Relaxed crystal structures

Al7O9N (C2/m), relaxed in r2SCAN:
{"group": "C2/m", "cell": {"a": 11.825, "b": 2.942, "c": 19.292, "beta": 94.22}, "sites": [["Al", "4i", 0.6794, 0, 0.0477], ["Al", "4i", 0.9551, 0, 0.0904], ["Al", "4i", 0.3024, 0, 0.1788], ["Al", "4i", 0.711, 0, 0.3093], ["Al", "4i", 0.9743, 0, 0.2695], ["Al", "4i", 0.3699, 0, 0.4086], ["Al", "4i", 0.106, 0, 0.4433], ["O", "4i", 0.8403, 0, 0.0213], ["O", "4i", 0.5294, 0, 0.0741], ["O", "4i", 0.2135, 0, 0.1041], ["O", "4i", 0.8746, 0, 0.3384], ["O", "4i", 0.5539, 0, 0.2842], ["O", "4i", 0.2307, 0, 0.2533], ["O", "4i", 0.2083, 0, 0.3792], ["O", "4i", 0.5275, 0, 0.4262], ["O", "4i", 0.8513, 0, 0.4679], ["N", "4i", 0.8982, 0, 0.1796]]}

Al7O9N (C2/m), relaxed in SCAN:
{"group": "C2/m", "cell": {"a": 11.792, "b": 2.937, "c": 19.259, "beta": 94.21}, "sites": [["Al", "4i", 0.6794, 0, 0.0476], ["Al", "4i", 0.9551, 0, 0.0904], ["Al", "4i", 0.3024, 0, 0.1788], ["Al", "4i", 0.711, 0, 0.3094], ["Al", "4i", 0.9744, 0, 0.2695], ["Al", "4i", 0.3699, 0, 0.4085], ["Al", "4i", 0.1061, 0, 0.4433], ["O", "4i", 0.8403, 0, 0.0213], ["O", "4i", 0.5295, 0, 0.074], ["O", "4i", 0.2136, 0, 0.104], ["O", "4i", 0.8747, 0, 0.3385], ["O", "4i", 0.554, 0, 0.2842], ["O", "4i", 0.2309, 0, 0.2534], ["O", "4i", 0.2084, 0, 0.3792], ["O", "4i", 0.5275, 0, 0.4261], ["O", "4i", 0.8512, 0, 0.4678], ["N", "4i", 0.8982, 0, 0.1795]]}

Al7O9N (C2/m), relaxed in r2SCAN:
{"group": "C2/m", "cell": {"a": 11.197, "b": 2.938, "c": 20.764, "beta": 95.54}, "sites": [["Al", "4i", 0.6903, 0, 0.0498], ["Al", "4i", 0.9588, 0, 0.0805], ["Al", "4i", 0.3262, 0, 0.1755], ["Al", "4i", 0.7502, 0, 0.305], ["Al", "4i", 1.0393, 0, 0.3109], ["Al", "4i", 0.4044, 0, 0.4095], ["Al", "4i", 0.1618, 0, 0.4494], ["O", "4i", 0.8423, 0, 0.0153], ["O", "4i", 0.5356, 0, 0.0706], ["O", "4i", 0.2304, 0, 0.1028], ["N", "4i", 0.9049, 0, 0.3525], ["O", "4i", 0.5782, 0, 0.2723], ["O", "4i", 0.2767, 0, 0.2503], ["O", "4i", 0.1896, 0, 0.3609], ["O", "4i", 0.562, 0, 0.4433], ["O", "4i", 0.8095, 0, 0.4608], ["O", "4i", 0.9082, 0, 0.1588]]}

Al2O3 (R-3), relaxed in r2SCAN:
{"group": "R-3", "cell": {"a": 12.187, "c": 6.942}, "sites": [["Al", "18f", 0.1386, 0.9762, 0.1918], ["Al", "18f", 0.2343, 0.9552, 0.6134], ["O", "18f", 0.2469, 0.9641, 0.3565], ["O", "18f", 0.1339, 0.1136, 0.299], ["O", "18f", 0.0917, 0.8479, 0.0001]]}

Al13O20 (C2/m), relaxed in r2SCAN:
{"group": "C2/m", "cell": {"a": 11.784, "b": 2.903, "c": 18.66, "beta": 97.67}, "sites": [["Al", "2d", 0, 0.5, 0.5], ["Al", "4i", 0.6906, 0, 0.054], ["Al", "4i", 0.962, 0, 0.0873], ["Al", "4i", 0.4881, 0, 0.2414], ["Al", "4i", 0.2167, 0, 0.2079], ["Al", "4i", 0.8698, 0, 0.3499], ["Al", "4i", 0.1399, 0, 0.3841], ["O", "4i", 0.8385, 0, 0.0197], ["O", "4i", 0.5385, 0, 0.0717], ["O", "4i", 0.2305, 0, 0.1155], ["O", "4i", 0.3393, 0, 0.2759], ["O", "4i", 0.641, 0, 0.2244], ["O", "4i", 0.9475, 0, 0.1795], ["O", "4i", 0.0185, 0, 0.3134], ["O", "4i", 0.7194, 0, 0.3727], ["O", "4i", 0.4101, 0, 0.4093], ["O", "4i", 0.0838, 0, 0.4656]]}

Al9O14 (C2/m), relaxed in r2SCAN:
{"group": "C2/m", "cell": {"a": 11.772, "b": 2.9, "c": 13.599, "beta": 106.46}, "sites": [["Al", "2c", 0, 0, 0.5], ["Al", "4i", 0.9227, 0, 0.1331], ["Al", "4i", 0.643, 0, 0.0856], ["Al", "4i", 0.332, 0, 0.2871], ["Al", "4i", 0.6106, 0, 0.3356], ["O", "4i", 0.7827, 0, 0.1821], ["O", "4i", 0.0712, 0, 0.1089], ["O", "4i", 0.3666, 0, 0.0453], ["O", "4i", 0.4714, 0, 0.2353], ["O", "4i", 0.1873, 0, 0.3193], ["O", "4i", 0.8873, 0, 0.3713], ["O", "4i", 0.5752, 0, 0.4513]]}

Al7O10 (C2/m), relaxed in r2SCAN:
{"group": "C2/m", "cell": {"a": 11.817, "b": 2.915, "c": 20.648, "beta": 99.34}, "sites": [["Al", "4i", 0.6931, 0, 0.0489], ["Al", "4i", 0.9664, 0, 0.079], ["Al", "4i", 0.4987, 0, 0.2186], ["Al", "4i", 0.2257, 0, 0.1885], ["Al", "4i", 0.8855, 0, 0.3176], ["Al", "4i", 0.1588, 0, 0.3462], ["Al", "4i", 0.5329, 0, 0.4435], ["O", "4i", 0.8393, 0, 0.018], ["O", "4i", 0.5417, 0, 0.0649], ["O", "4i", 0.2352, 0, 0.1046], ["O", "4i", 0.3517, 0, 0.25], ["O", "4i", 0.651, 0, 0.2034], ["O", "4i", 0.956, 0, 0.1627], ["O", "4i", 0.0326, 0, 0.2843], ["O", "4i", 0.7356, 0, 0.3373], ["O", "4i", 0.4282, 0, 0.3711], ["O", "4i", 0.1137, 0, 0.4241]]}

Al13O20 (C2/m), relaxed in r2SCAN:
{"group": "C2/m", "cell": {"a": 11.788, "b": 2.92, "c": 37.622, "beta": 88.48}, "sites": [["Al", "4i", 0.3749, 0, 0.046], ["Al", "4i", 0.1115, 0, 0.0296], ["Al", "4i", 0.7289, 0, 0.099], ["Al", "4i", -0.0078, 0, 0.1154], ["Al", "4i", 0.4786, 0, 0.1909], ["Al", "4i", 0.2153, 0, 0.1746], ["Al", "4i", 0.8326, 0, 0.244], ["Al", "4i", 0.096, 0, 0.2603], ["Al", "4i", 0.5826, 0, 0.3359], ["Al", "4i", 0.3197, 0, 0.3196], ["Al", "4i", -0.0625, 0, 0.3898], ["Al", "4i", 0.2007, 0, 0.405], ["Al", "4i", 0.5461, 0, 0.4575], ["O", "4i", 0.2184, 0, 0.0628], ["O", "4i", 0.5317, 0, 0.0373], ["O", "4i", 0.8508, 0, 0.0158], ["O", "4i", 0.8854, 0, 0.0822], ["O", "4i", 0.572, 0, 0.1077], ["O", "4i", 0.2529, 0, 0.1292], ["O", "4i", 0.3221, 0, 0.2077], ["O", "4i", 0.6355, 0, 0.1823], ["O", "4i", 0.9545, 0, 0.1608], ["O", "4i", -0.0109, 0, 0.2271], ["O", "4i", 0.6759, 0, 0.2527], ["O", "4i", 0.3566, 0, 0.2741], ["O", "4i", 0.4253, 0, 0.3531], ["O", "4i", 0.7402, 0, 0.3277], ["O", "4i", 0.0581, 0, 0.3056], ["O", "4i", 0.0955, 0, 0.3713], ["O", "4i", 0.7804, 0, 0.4007], ["O", "4i", 0.4637, 0, 0.4185], ["O", "4i", 0.128, 0, 0.447], ["O", "4i", 0.561, 0, 0.5078]]}

Al14O20(O2) (C2/m), no spin, relaxed in r2SCAN:
{"group": "C2/m", "cell": {"a": 11.768, "b": 2.93, "c": 21.475, "beta": 98.26}, "sites": [["Al", "4i", 0.6917, 0, 0.047], ["Al", "4i", 0.9641, 0, 0.0758], ["Al", "4i", 0.4924, 0, 0.2096], ["Al", "4i", 0.2205, 0, 0.1808], ["Al", "4i", 0.8771, 0, 0.3051], ["Al", "4i", 0.1487, 0, 0.332], ["Al", "4i", 0.5229, 0, 0.4247], ["O", "4i", 0.8389, 0, 0.0172], ["O", "4i", 0.5395, 0, 0.0624], ["O", "4i", 0.2321, 0, 0.1003], ["O", "4i", 0.3446, 0, 0.24], ["O", "4i", 0.6457, 0, 0.1951], ["O", "4i", 0.9514, 0, 0.1562], ["O", "4i", 0.0249, 0, 0.2724], ["O", "4i", 0.7258, 0, 0.3243], ["O", "4i", 0.419, 0, 0.3558], ["O", "4i", 0.0988, 0, 0.4063], ["O", "4i", 0.5654, 0, 0.5138]]}

Al13O20 (C2/m), relaxed in r2SCAN:
{"group": "C2/m", "cell": {"a": 11.936, "b": 2.911, "c": 18.439, "beta": 100.93}, "sites": [["Al", "2b", 0, 0.5, 0], ["Al", "4i", 0.8883, 0, 0.1047], ["Al", "4i", 0.1682, 0, 0.1372], ["Al", "4i", 0.7036, 0, 0.2946], ["Al", "4i", 0.4285, 0, 0.2626], ["Al", "4i", 0.0944, 0, 0.4051], ["Al", "4i", 0.3691, 0, 0.4381], ["O", "4i", 0.0393, 0, 0.0701], ["O", "4i", 0.3668, 0, 0.0368], ["O", "4i", 0.7394, 0, 0.12], ["O", "4i", 0.4355, 0, 0.1687], ["O", "4i", 0.5593, 0, 0.3296], ["O", "4i", 0.8541, 0, 0.278], ["O", "4i", 0.1613, 0, 0.2317], ["O", "4i", 0.2387, 0, 0.3704], ["O", "4i", 0.9438, 0, 0.4224], ["O", "4i", 0.6378, 0, 0.4678]]}
